Relaxed structures: R-3m RbHoO2(0001) on P-3m1 MgCl2(0001)

2 cells of RbHoO2(0001) on 2 of MgCl2(0001), with [11-20] along [11-20]; the film is strained by +4.9% and +4.9% in the plane and −3.0% along its normal. The learned potential PET-MAD placed the film on the substrate, for up to three pairs of terminations. DFT then relaxed up to 6 Å on each side of the interface, with the rest of the substrate held and the rest of the film rigid, and the same atoms of each slab alone.

The interface (16 Cl, 6 Ho, 8 Mg, 12 O and 6 Rb atoms), relaxed in r2SCAN+rVV10:
48
Lattice="3.6148 0 0 0 6.261 0 0 0 56" pbc="T T F"
Cl 1.804 1.04 7.223
Cl 3.611 4.17 7.223
Mg 1.801 3.126 8.601
Mg 3.608 6.256 8.601
Cl 3.61 2.082 9.965
Cl 1.803 5.213 9.965
Cl 1.807 1.044 13.059
Cl 0 4.174 13.059
Mg 0 0 14.425
Mg 1.807 3.13 14.425
Cl 0 2.087 15.791
Cl 1.807 5.218 15.791
Cl 1.807 1.044 18.903
Cl 0 4.174 18.903
Mg 0 0 20.269
Mg 1.807 3.13 20.269
Cl 0 2.087 21.635
Cl 1.807 5.218 21.635
Cl 1.827 1.059 24.694
Cl 0.019 4.199 24.679
Mg 1.828 3.156 26.039
Mg 0.02 0.016 26.07
Cl 0.023 2.115 27.426
Cl 1.827 5.233 27.432
Rb 1.922 3.22 30.427
O 0.121 2.146 32.145
O 1.929 5.127 32.276
Ho 1.929 0.981 33.204
Ho 0.121 4.162 33.338
O 0.122 0.014 34.319
O 1.929 3.07 34.381
Rb 0.123 2.06 36.425
Rb 1.931 5.19 36.425
O 1.93 1.016 38.49
O 0.123 4.146 38.49
Ho 1.93 3.103 39.566
Ho 0.123 6.234 39.566
O 0.124 2.059 40.642
O 1.931 5.19 40.642
Rb 1.931 1.016 42.707
Rb 0.123 4.147 42.707
O 1.927 3.129 44.737
O 0.12 6.188 44.79
Ho 0.12 2.039 45.815
Ho 1.924 5.208 45.948
O 1.93 1.068 46.889
O 0.123 4.057 47.013
Rb 1.93 2.956 48.808

The strained slab of R-3m RbHoO2(0001) alone (6 Ho, 12 O and 6 Rb atoms), relaxed in r2SCAN+rVV10:
24
Lattice="3.6148 0 0 0 6.261 0 0 0 32" pbc="T T F"
Rb 1.944 3.243 6.848
O 0.136 2.164 8.571
O 1.943 5.138 8.709
Ho 1.943 0.996 9.637
Ho 0.136 4.174 9.769
O 0.136 0.03 10.75
O 1.943 3.078 10.814
Rb 0.137 2.071 12.859
Rb 1.945 5.202 12.859
O 1.944 1.027 14.925
O 0.137 4.157 14.925
Ho 1.944 3.115 16.001
Ho 0.137 6.245 16.001
O 0.138 2.071 17.076
O 1.945 5.201 17.076
Rb 1.945 1.028 19.142
Rb 0.137 4.158 19.142
O 1.941 3.141 21.171
O 0.134 6.199 21.225
Ho 0.134 2.05 22.25
Ho 1.938 5.22 22.382
O 1.944 1.08 23.323
O 0.137 4.069 23.447
Rb 1.944 2.968 25.243
